Relaxed structures: P-3m1 BaMg2As2(0001) on P63/mmc SrIn2P2(0001)

7 cells of BaMg2As2(0001) on 9 of SrIn2P2(0001), with [41-50] along [11-20]; the film is strained by +4.2% and +4.2% in the plane and −2.3% along its normal. The learned potential PET-MAD placed the film on the substrate, for up to three pairs of terminations. DFT then relaxed up to 6 Å on each side of the interface, with the rest of the substrate held and the rest of the film rigid, and the same atoms of each slab alone.

The interface (42 As, 21 Ba, 54 In, 42 Mg, 54 P and 27 Sr atoms), relaxed in r2SCAN+rVV10:
240
Lattice="12.3227 0 0 -6.1614 10.6718 0 0 0 60.48" pbc="T T F"
In 2.053 1.188 6.72
In 6.161 1.188 6.72
In 10.269 1.188 6.72
In 0 4.745 6.72
In 4.107 4.745 6.72
In 8.215 4.745 6.72
In -2.054 8.302 6.72
In 2.053 8.302 6.72
In 6.161 8.302 6.72
P 0 2.374 7.932
P 4.108 2.374 7.932
P 8.215 2.374 7.932
P -2.054 5.932 7.932
P 2.054 5.932 7.932
P 6.161 5.932 7.932
P -4.108 9.489 7.932
P 0 9.489 7.932
P 4.108 9.489 7.932
Sr 0 0.002 9.86
Sr 4.108 0.002 9.86
Sr 8.215 0.002 9.86
Sr -2.054 3.559 9.86
Sr 2.054 3.559 9.86
Sr 6.162 3.559 9.86
Sr -4.107 7.116 9.86
Sr 0 7.116 9.86
Sr 4.108 7.116 9.86
P 2.054 1.186 11.843
P 6.161 1.186 11.843
P 10.269 1.186 11.843
P 0 4.743 11.843
P 4.108 4.743 11.843
P 8.215 4.743 11.843
P -2.054 8.3 11.843
P 2.054 8.3 11.843
P 6.161 8.3 11.843
In 0 2.372 12.977
In 4.108 2.372 12.977
In 8.215 2.372 12.977
In -2.054 5.929 12.977
In 2.054 5.929 12.977
In 6.161 5.929 12.977
In -4.108 9.486 12.977
In 0 9.486 12.977
In 4.108 9.486 12.977
In 0 2.372 15.756
In 4.108 2.372 15.756
In 8.215 2.372 15.756
In -2.054 5.929 15.756
In 2.054 5.929 15.756
In 6.161 5.929 15.756
In -4.108 9.486 15.756
In 0 9.486 15.756
In 4.108 9.486 15.756
P 2.054 1.186 16.89
P 6.161 1.186 16.89
P 10.269 1.186 16.89
P 0 4.743 16.89
P 4.108 4.743 16.89
P 8.215 4.743 16.89
P -2.054 8.3 16.89
P 2.054 8.3 16.89
P 6.161 8.3 16.89
Sr 0 0 18.836
Sr 4.108 0 18.836
Sr 8.215 0 18.836
Sr -2.054 3.557 18.836
Sr 2.054 3.557 18.836
Sr 6.161 3.557 18.836
Sr -4.108 7.114 18.836
Sr 0 7.114 18.836
Sr 4.108 7.114 18.836
P 0 2.372 20.782
P 4.108 2.372 20.782
P 8.215 2.372 20.782
P -2.054 5.929 20.782
P 2.054 5.929 20.782
P 6.161 5.929 20.782
P -4.108 9.486 20.782
P 0 9.486 20.782
P 4.108 9.486 20.782
In 2.054 1.186 21.917
In 6.161 1.186 21.917
In 10.269 1.186 21.917
In 0 4.743 21.917
In 4.108 4.743 21.917
In 8.215 4.743 21.917
In -2.054 8.3 21.917
In 2.054 8.3 21.917
In 6.161 8.3 21.917
In 2.054 1.186 24.696
In 6.161 1.186 24.696
In 10.269 1.186 24.696
In 0 4.743 24.696
In 4.108 4.743 24.696
In 8.215 4.743 24.696
In -2.054 8.3 24.696
In 2.054 8.3 24.696
In 6.161 8.3 24.696
P 0 2.372 25.83
P 4.108 2.372 25.83
P 8.215 2.372 25.83
P -2.054 5.929 25.83
P 2.054 5.929 25.83
P 6.161 5.929 25.83
P -4.108 9.486 25.83
P 0 9.486 25.83
P 4.108 9.486 25.83
Sr 2.038 3.529 27.748
Sr -2.05 3.556 27.717
Sr 0.001 7.107 27.722
Sr 8.2 -0.001 27.787
Sr 12.276 0.035 27.83
Sr 6.185 3.558 27.776
Sr -4.057 7.137 27.757
Sr 4.113 7.087 27.777
Sr 4.083 0.024 27.876
P 0.018 4.731 29.472
P 4.065 4.651 29.643
P 8.26 4.807 29.561
P 2.066 8.281 29.612
P 6.192 8.287 29.626
P 10.155 1.242 29.724
P -1.903 8.329 29.767
P 1.904 0.971 30.141
P 6.128 1.284 30.201
In 1.964 5.918 30.835
In 6.103 5.863 30.755
In 4.151 9.499 30.82
In -0.177 2.565 30.945
In 8.301 2.662 30.939
In -1.959 5.8 30.916
In 0.196 9.436 30.939
In 3.851 2.443 30.977
In -4.037 9.02 30.984
Mg 1.371 0.618 32.986
Mg 6.131 1.457 33.008
Mg -1.147 7.301 33.215
Mg 6.811 6.22 33.313
Mg -1.542 3.082 33.398
Mg 2.446 4.929 33.402
Mg 3.557 9.123 33.428
As 7.967 3.417 33.622
As -3.753 8.372 33.646
As 0.643 9.537 33.634
As 3.498 2.272 33.673
As 11.352 0.579 34.287
As 4.311 6.689 34.34
As -0.086 5.133 34.443
Ba -1.917 10.218 35.885
Ba 8.736 1.068 36.027
Ba 5.183 4.118 36.036
Ba 0.815 2.612 36.148
Ba -2.754 5.593 36.076
Ba 1.636 7.211 36.125
Ba 6.101 8.735 36.081
As 1.665 0.064 38.09
As 6.066 1.588 38.09
As 10.467 3.113 38.09
As 2.545 4.637 38.09
As 6.946 6.162 38.09
As -0.975 7.686 38.09
As 3.426 9.211 38.09
Mg 11.348 0.571 38.873
Mg 3.426 2.095 38.873
Mg 7.827 3.62 38.873
Mg -0.095 5.144 38.873
Mg 4.306 6.669 38.873
Mg -3.616 8.193 38.873
Mg 0.785 9.718 38.873
Mg 1.665 0.061 40.753
Mg 6.066 1.586 40.753
Mg 10.467 3.111 40.753
Mg 2.545 4.635 40.753
Mg 6.946 6.16 40.753
Mg -0.976 7.684 40.753
Mg 3.425 9.209 40.753
As 11.348 0.57 41.538
As 3.426 2.094 41.538
As 7.827 3.619 41.538
As -0.095 5.143 41.538
As 4.306 6.668 41.538
As -3.616 8.192 41.538
As 0.785 9.717 41.538
Ba 8.707 1.079 43.588
Ba 0.785 2.603 43.588
Ba 5.186 4.128 43.588
Ba -2.736 5.652 43.588
Ba 1.665 7.177 43.588
Ba 6.066 8.702 43.588
Ba -1.856 10.226 43.588
As 1.665 0.064 45.638
As 6.066 1.588 45.638
As 10.467 3.113 45.638
As 2.545 4.637 45.638
As 6.946 6.162 45.638
As -0.975 7.686 45.638
As 3.426 9.211 45.638
Mg 11.348 0.571 46.421
Mg 3.426 2.095 46.421
Mg 7.827 3.62 46.421
Mg -0.095 5.144 46.421
Mg 4.306 6.669 46.421
Mg -3.616 8.193 46.421
Mg 0.785 9.718 46.421
Mg 1.665 0.061 48.301
Mg 6.066 1.586 48.301
Mg 10.467 3.111 48.301
Mg 2.545 4.635 48.301
Mg 6.946 6.16 48.301
Mg -0.976 7.684 48.301
Mg 3.425 9.209 48.301
As 11.348 0.57 49.086
As 3.426 2.094 49.086
As 7.827 3.619 49.086
As -0.095 5.143 49.086
As 4.306 6.668 49.086
As -3.616 8.192 49.086
As 0.785 9.717 49.086
Ba 8.703 1.079 51.12
Ba 0.781 2.604 51.12
Ba 5.182 4.128 51.12
Ba -2.74 5.653 51.12
Ba 1.661 7.177 51.12
Ba 6.062 8.702 51.12
Ba -1.859 10.226 51.12
As 1.663 0.058 53.241
As 6.064 1.582 53.241
As 10.465 3.107 53.241
As 2.543 4.631 53.241
As 6.944 6.156 53.241
As -0.978 7.681 53.241
As 3.423 9.205 53.241
Mg 11.344 0.566 53.761
Mg 3.422 2.091 53.761
Mg 7.823 3.615 53.761
Mg -0.099 5.139 53.761
Mg 4.302 6.664 53.761
Mg -3.62 8.189 53.761
Mg 0.781 9.713 53.761

The strained slab of P-3m1 BaMg2As2(0001) alone (42 As, 21 Ba and 42 Mg atoms), relaxed in r2SCAN+rVV10:
105
Lattice="12.3227 0 0 -6.1614 10.6718 0 0 0 33.6" pbc="T T F"
Mg 1.662 0.058 6.626
Mg 6.063 1.582 6.626
Mg 10.464 3.107 6.626
Mg 2.542 4.631 6.626
Mg 6.943 6.156 6.626
Mg -0.978 7.68 6.626
Mg 3.423 9.205 6.626
As 11.345 0.565 7.146
As 3.424 2.089 7.146
As 7.824 3.614 7.146
As -0.097 5.138 7.146
As 4.304 6.663 7.146
As -3.618 8.187 7.146
As 0.783 9.712 7.146
Ba 8.706 1.075 9.268
Ba 0.785 2.599 9.268
Ba 5.186 4.124 9.268
Ba -2.736 5.648 9.268
Ba 1.665 7.173 9.268
Ba 6.066 8.697 9.268
Ba -1.856 10.222 9.268
As 1.667 0.056 11.302
As 6.068 1.581 11.302
As 10.469 3.105 11.302
As 2.548 4.63 11.302
As 6.949 6.154 11.302
As -0.973 7.679 11.302
As 3.428 9.203 11.302
Mg 11.35 0.563 12.085
Mg 3.428 2.088 12.085
Mg 7.829 3.612 12.085
Mg -0.093 5.137 12.085
Mg 4.308 6.661 12.085
Mg -3.614 8.186 12.085
Mg 0.787 9.71 12.085
Mg 1.667 0.054 13.966
Mg 6.068 1.578 13.966
Mg 10.469 3.103 13.966
Mg 2.547 4.628 13.966
Mg 6.948 6.152 13.966
Mg -0.974 7.677 13.966
Mg 3.427 9.201 13.966
As 11.35 0.562 14.75
As 3.428 2.087 14.75
As 7.829 3.611 14.75
As -0.093 5.136 14.75
As 4.308 6.66 14.75
As -3.613 8.185 14.75
As 0.788 9.709 14.75
Ba 8.709 1.071 16.801
Ba 0.787 2.596 16.801
Ba 5.188 4.12 16.801
Ba -2.734 5.645 16.801
Ba 1.667 7.17 16.801
Ba 6.068 8.694 16.801
Ba -1.854 10.219 16.801
As 1.667 0.056 18.85
As 6.068 1.581 18.85
As 10.469 3.105 18.85
As 2.548 4.63 18.85
As 6.949 6.154 18.85
As -0.973 7.679 18.85
As 3.428 9.203 18.85
Mg 11.35 0.563 19.633
Mg 3.428 2.088 19.633
Mg 7.829 3.612 19.633
Mg -0.093 5.137 19.633
Mg 4.308 6.661 19.633
Mg -3.614 8.186 19.633
Mg 0.787 9.71 19.633
Mg 1.667 0.054 21.514
Mg 6.068 1.578 21.514
Mg 10.469 3.103 21.514
Mg 2.547 4.628 21.514
Mg 6.948 6.152 21.514
Mg -0.974 7.677 21.514
Mg 3.427 9.201 21.514
As 11.35 0.562 22.298
As 3.428 2.087 22.298
As 7.829 3.611 22.298
As -0.093 5.136 22.298
As 4.308 6.66 22.298
As -3.613 8.185 22.298
As 0.788 9.709 22.298
Ba 8.705 1.072 24.332
Ba 0.783 2.596 24.332
Ba 5.184 4.121 24.332
Ba -2.737 5.645 24.332
Ba 1.664 7.17 24.332
Ba 6.065 8.694 24.332
Ba -1.857 10.219 24.332
As 1.665 0.05 26.454
As 6.066 1.575 26.454
As 10.467 3.099 26.454
As 2.545 4.624 26.454
As 6.946 6.149 26.454
As -0.976 7.673 26.454
As 3.425 9.198 26.454
Mg 11.346 0.558 26.974
Mg 3.424 2.083 26.974
Mg 7.825 3.607 26.974
Mg -0.097 5.132 26.974
Mg 4.304 6.657 26.974
Mg -3.618 8.181 26.974
Mg 0.783 9.706 26.974
